Relaxed structures: Cmc21 WP2(111) on F-43m BeS(110)

2 cells of WP2(111) on 4 of BeS(110), with [10-1] along [1-1-2]; the film is strained by +1.4% and −2.4% in the plane and +0.5% along its normal. The learned potential PET-MAD placed the film on the substrate, for up to three pairs of terminations. DFT then relaxed up to 6 Å on each side of the interface, with the rest of the substrate held and the rest of the film rigid, and the same atoms of each slab alone.

The interface (44 Be, 40 P, 44 S and 20 W atoms), relaxed in r2SCAN+rVV10:
148
Lattice="3.4399 4.8647 0 -10.3196 4.8647 0 0 0 44.8" pbc="T T F"
S -5.162 3.59 6.914
S -1.722 3.59 6.914
S 1.717 3.59 6.914
S -5.162 8.455 6.914
Be -6.882 4.526 7.405
Be -3.442 4.526 7.405
Be -0.002 4.526 7.405
Be -6.882 9.39 7.405
S 0.002 1.22 8.722
Be -5.158 2.434 8.664
Be -1.718 2.434 8.664
Be 1.722 2.434 8.664
S -6.878 6.085 8.722
S -3.438 6.085 8.722
S 0.002 6.085 8.722
Be -5.158 7.299 8.664
S -5.159 3.641 10.42
S -1.719 3.641 10.42
S 1.72 3.641 10.42
S -5.159 8.506 10.42
Be -6.879 4.861 10.45
Be -3.439 4.861 10.45
Be 0.001 4.861 10.45
Be -6.879 9.726 10.45
S 0 1.216 12.144
Be -5.16 2.432 12.144
Be -1.72 2.432 12.144
Be 1.72 2.432 12.144
S -6.88 6.081 12.144
S -3.44 6.081 12.144
S 0 6.081 12.144
Be -5.16 7.297 12.144
Be 0 0 13.864
S -5.16 3.648 13.864
S -1.72 3.648 13.864
S 1.72 3.649 13.864
Be -6.88 4.865 13.864
Be -3.44 4.865 13.864
Be 0 4.865 13.864
S -5.16 8.513 13.864
S 0 1.216 15.584
Be -5.16 2.432 15.584
Be -1.72 2.432 15.584
Be 1.72 2.432 15.584
S -6.88 6.081 15.584
S -3.44 6.081 15.584
S 0 6.081 15.584
Be -5.16 7.297 15.584
Be 0 0 17.303
S -5.16 3.648 17.303
S -1.72 3.648 17.303
S 1.72 3.649 17.303
Be -6.88 4.865 17.303
Be -3.44 4.865 17.303
Be 0 4.865 17.303
S -5.16 8.513 17.303
S 0 1.216 19.023
Be -5.16 2.432 19.023
Be -1.72 2.432 19.023
Be 1.72 2.432 19.023
S -6.88 6.081 19.023
S -3.44 6.081 19.023
S 0 6.081 19.023
Be -5.16 7.297 19.023
S -5.15 3.646 20.727
S -1.717 3.65 20.745
S 1.718 3.638 20.745
Be -6.874 4.859 20.714
Be -3.431 4.868 20.743
Be 0.005 4.859 20.729
Be 3.433 4.865 20.741
S -5.157 8.521 20.743
S -6.858 6.117 22.426
Be -8.623 7.234 22.444
Be -1.715 7.25 22.414
S -0.017 1.206 22.457
Be -1.71 2.474 22.512
S -3.438 6.093 22.451
S 0.026 6.09 22.47
Be -5.115 7.333 22.498
Be -6.918 4.636 23.785
Be -0.006 4.583 23.85
S -5.131 3.699 24.036
Be -6.855 9.622 24.081
S 1.728 3.556 24.155
S -1.737 3.682 24.234
Be -3.417 4.937 24.192
S -5.109 8.485 24.246
P -0.267 0.406 26.133
P -5.433 2.662 26.066
W 1.973 3.24 26.704
W -3.111 5.592 26.659
P -5.554 5.454 26.99
P -0.414 3.019 27.086
P -3.547 3.242 27.12
P -8.674 5.711 27.139
W -2.064 1.277 27.448
W -7.239 3.67 27.36
P -0.893 5.083 27.51
P -6.129 7.494 27.503
P 1.84 4.16 28.837
P -3.357 6.589 28.793
W -4.665 4.483 29.116
W 0.523 2.058 29.157
P -1.904 2.05 29.711
P -7.066 4.463 29.657
P -1.581 7.046 29.929
W -0.153 5.049 29.968
W -5.315 7.479 29.964
P -6.713 9.486 29.956
P -2.437 4.065 30.182
P -7.581 6.473 30.181
P 0.301 3.097 31.381
P -4.864 5.527 31.369
W -0.991 0.998 31.752
W -6.15 3.43 31.752
P 0.031 5.832 32.318
P -5.129 8.265 32.318
P 2.057 3.547 32.54
P -3.103 5.979 32.54
W -1.669 4.001 32.568
W -6.828 6.434 32.568
P -3.938 2.975 32.804
P -9.098 5.407 32.804
P -1.188 2.045 33.985
P -6.347 4.477 33.985
W 0.962 4.806 34.35
W -4.198 7.238 34.35
P -1.46 4.788 34.911
P -6.62 7.22 34.911
P 0.586 2.489 35.144
P -4.574 4.921 35.144
W -3.128 2.936 35.178
W -8.288 5.369 35.178
P -1.99 6.817 35.364
P -7.15 9.25 35.364
P 0.775 5.812 36.727
P -4.385 8.245 36.727
W -0.49 3.72 36.906
W -5.649 6.152 36.906
P -2.888 3.649 37.629
P -8.048 6.081 37.629
W -1.261 6.768 37.553
W -6.421 9.2 37.553
P -0.789 1.437 37.737
P -5.949 3.869 37.737
P 1.7 3.296 37.932
P -3.46 5.728 37.932

The strained slab of Cmc21 WP2(111) alone (40 P and 20 W atoms), relaxed in r2SCAN+rVV10:
60
Lattice="3.4399 4.8647 0 -10.3196 4.8647 0 0 0 25.6" pbc="T T F"
P -0.301 0.34 6.864
P -5.46 2.773 6.864
W 2.042 3.279 7.549
W -3.118 5.711 7.549
P -0.367 3.054 7.83
P -3.468 3.302 7.781
P -5.527 5.486 7.83
P -8.628 5.735 7.78
W -2.021 1.291 8.202
W -7.181 3.723 8.202
P -0.899 5.107 8.304
P -6.059 7.539 8.304
P 1.873 4.162 9.643
P -3.287 6.595 9.643
W 0.539 2.069 9.93
W -4.621 4.501 9.93
P -1.865 2.053 10.486
P -7.025 4.485 10.486
P -1.51 7.073 10.748
P -6.67 9.505 10.748
W -0.11 5.059 10.771
W -5.27 7.492 10.771
P -2.397 4.064 10.987
P -7.557 6.496 10.987
P 0.336 3.104 12.178
P -4.823 5.536 12.178
W -0.95 1.011 12.554
W -6.11 3.443 12.554
P 0.071 5.845 13.12
P -5.089 8.278 13.12
P 2.097 3.559 13.342
P -3.063 5.992 13.342
W -1.628 4.014 13.37
W -6.788 6.447 13.37
P -3.897 2.988 13.607
P -9.057 5.42 13.607
P -1.147 2.057 14.788
P -6.307 4.49 14.788
W 1.002 4.819 15.153
W -4.158 7.251 15.153
P -1.42 4.801 15.713
P -6.58 7.233 15.713
P 0.626 2.501 15.947
P -4.533 4.934 15.947
W -3.088 2.949 15.981
W -8.248 5.382 15.981
P -1.95 6.83 16.166
P -7.11 9.263 16.166
P 0.815 5.825 17.529
P -4.345 8.257 17.529
W -0.449 3.733 17.709
W -5.609 6.165 17.709
P -2.848 3.662 18.431
P -8.007 6.094 18.431
W -1.221 6.781 18.355
W -6.381 9.213 18.355
P -0.749 1.45 18.539
P -5.909 3.882 18.539
P 1.74 3.309 18.734
P -3.42 5.741 18.734
